Relaxed point defects in ScSeBr (Pmmn)

Each is one defect in a periodic cell, named by the atoms that it adds and removes. Nearby atoms may have rearranged, and its site needn't be the most stable one. Unless it was free, the lattice is the bulk crystal's, which may come from another functional.

One interstitial H atom (Br16HSc16Se16, charge +1), loosely relaxed in r2SCAN+rVV10:
49
Lattice="-7.6401 0 7.8164 -7.6401 0 -7.8164 -7.6401 -10.7199 0" pbc="T T T"
Sc -14.346 -9.513 -6.764
Sc -10.515 -3.996 -6.728
H -14.277 -6.707 -5.424
Br -16.234 -9.354 -4.902
Br -12.456 -9.361 -4.903
Br -12.455 -4.038 -4.899
Br -8.614 -4.025 -4.872
Br -14.344 -6.699 -2.867
Br -10.573 -6.699 -2.899
Br -10.526 -1.342 -2.904
Br -6.707 -1.336 -2.893
Sc -12.426 -1.353 -1.061
Sc -8.626 -1.334 -1.063
Sc -4.786 -1.334 -1.063
Sc -16.239 -6.704 -0.991
Sc -12.456 -6.704 -0.994
Sc -8.781 -6.703 -1.043
Se -20.067 -9.378 -0.829
Se -16.25 -9.378 -0.823
Se -12.44 -9.377 -0.823
Se -8.623 -9.375 -0.828
Se -16.25 -4.027 -0.822
Se -12.44 -4.028 -0.821
Se -8.621 -4.03 -0.824
Se -4.787 -4.026 -0.825
Se -18.144 -6.697 0.916
Se -14.345 -6.697 0.907
Se -10.547 -6.697 0.913
Se -6.688 -6.696 0.899
Se -14.346 -1.37 0.862
Se -10.525 -1.338 0.864
Se -6.706 -1.304 0.859
Se -2.887 -1.336 0.864
Sc -18.155 -9.397 1.086
Sc -14.344 -9.361 1.099
Sc -10.534 -9.395 1.087
Sc -14.344 -4.032 1.098
Sc -10.534 -3.998 1.089
Sc -6.705 -3.882 1.059
Br -16.255 -9.376 2.944
Br -12.435 -9.376 2.944
Br -12.436 -4.024 2.945
Br -8.594 -4.044 2.918
Br -10.476 -6.699 4.92
Br -10.524 -1.34 4.913
Br -6.707 -1.344 4.926
Br -14.346 -6.698 5.122
Sc -12.273 -6.703 6.776
Sc -8.626 -1.353 6.756

One interstitial H atom (Br16HSc16Se16, charge -1), loosely relaxed in r2SCAN+rVV10:
49
Lattice="-7.6401 0 7.8164 -7.6401 0 -7.8164 -7.6401 -10.7199 0" pbc="T T T"
Sc -14.316 -9.421 -6.798
Sc -10.461 -4.048 -6.775
Br -8.511 -4.016 -4.995
Br -16.204 -9.42 -4.923
Br -12.415 -9.393 -4.933
Br -12.414 -4.036 -4.947
Br -10.466 -1.281 -2.945
Br -6.679 -1.313 -2.875
Br -14.252 -6.736 -2.771
Br -10.578 -6.737 -2.785
Se -12.417 -3.892 -1.215
Sc -16.244 -6.722 -1.06
Sc -8.595 -6.721 -1.061
Sc -12.416 -1.309 -1.105
Sc -8.616 -1.378 -1.049
Sc -4.775 -1.312 -1.021
Se -20.057 -9.352 -0.888
Se -16.239 -9.413 -0.864
Se -8.591 -9.413 -0.865
Se -16.189 -4.052 -0.864
Se -8.64 -4.051 -0.863
Se -4.774 -4.008 -0.855
Se -12.417 -9.346 -0.816
Sc -12.408 -6.547 -0.736
Se -14.303 -1.364 0.811
Se -10.529 -1.366 0.813
Se -18.162 -6.719 0.859
Se -6.67 -6.719 0.851
H -12.42 -5.268 0.864
Se -6.701 -1.369 0.86
Se -2.848 -1.369 0.859
Sc -18.156 -9.421 1.018
Sc -14.336 -9.425 1.049
Sc -10.496 -9.425 1.046
Se -14.498 -6.778 0.955
Se -10.329 -6.779 0.965
Sc -14.104 -4.131 0.971
Sc -10.727 -4.134 0.97
Sc -6.728 -4.047 1.042
Br -8.681 -4.017 2.819
Br -16.27 -9.421 2.895
Br -12.415 -9.409 2.905
Br -12.414 -3.741 2.989
Br -14.319 -6.7 4.906
Br -10.512 -6.7 4.898
Br -10.512 -1.313 4.94
Br -6.723 -1.281 4.87
Sc -12.411 -6.677 6.768
Sc -8.575 -1.379 6.764

One interstitial H atom (Br16HSc16Se16, charge -2, atomic moments summing to 0.7 μB), relaxed in r2SCAN+rVV10:
49
Lattice="-7.6401 0 7.8164 -7.6401 0 -7.8164 -7.6401 -10.7199 0" pbc="T T T"
Sc -14.318 -9.423 -6.818
Sc -10.457 -4.043 -6.794
Br -12.415 -4.034 -4.963
Br -8.516 -4.012 -5.006
Br -16.199 -9.428 -4.939
Br -12.416 -9.395 -4.947
Br -10.464 -1.269 -2.939
Br -6.68 -1.323 -2.867
Br -14.254 -6.74 -2.772
Br -10.578 -6.74 -2.773
Se -12.415 -3.894 -1.226
Sc -12.416 -1.328 -1.082
Sc -16.222 -6.721 -1.027
Sc -8.61 -6.722 -1.028
Sc -8.616 -1.38 -1.031
Sc -4.776 -1.299 -0.997
Se -20.056 -9.354 -0.902
Se -16.242 -9.413 -0.883
Se -8.589 -9.414 -0.884
Se -16.191 -4.052 -0.885
Se -8.639 -4.052 -0.885
Se -4.775 -4.008 -0.864
Se -12.416 -9.349 -0.839
Sc -12.415 -6.543 -0.703
H -12.415 -5.266 0.823
Se -14.307 -1.363 0.835
Se -10.524 -1.363 0.836
Se -18.162 -6.717 0.874
Se -6.667 -6.717 0.871
Sc -14.105 -4.141 0.937
Sc -10.725 -4.141 0.937
Se -6.702 -1.367 0.882
Se -2.849 -1.367 0.881
Sc -18.154 -9.423 0.999
Sc -14.332 -9.41 1.017
Sc -10.499 -9.41 1.016
Se -14.507 -6.779 1.009
Se -10.324 -6.779 1.009
Sc -6.733 -4.043 1.024
Br -8.675 -4.012 2.811
Br -16.273 -9.429 2.878
Br -12.415 -9.409 2.888
Br -12.415 -3.756 2.972
Br -14.326 -6.696 4.923
Br -10.503 -6.696 4.921
Br -10.512 -1.322 4.95
Br -6.726 -1.268 4.877
Sc -12.413 -6.681 6.785
Sc -8.575 -1.381 6.785
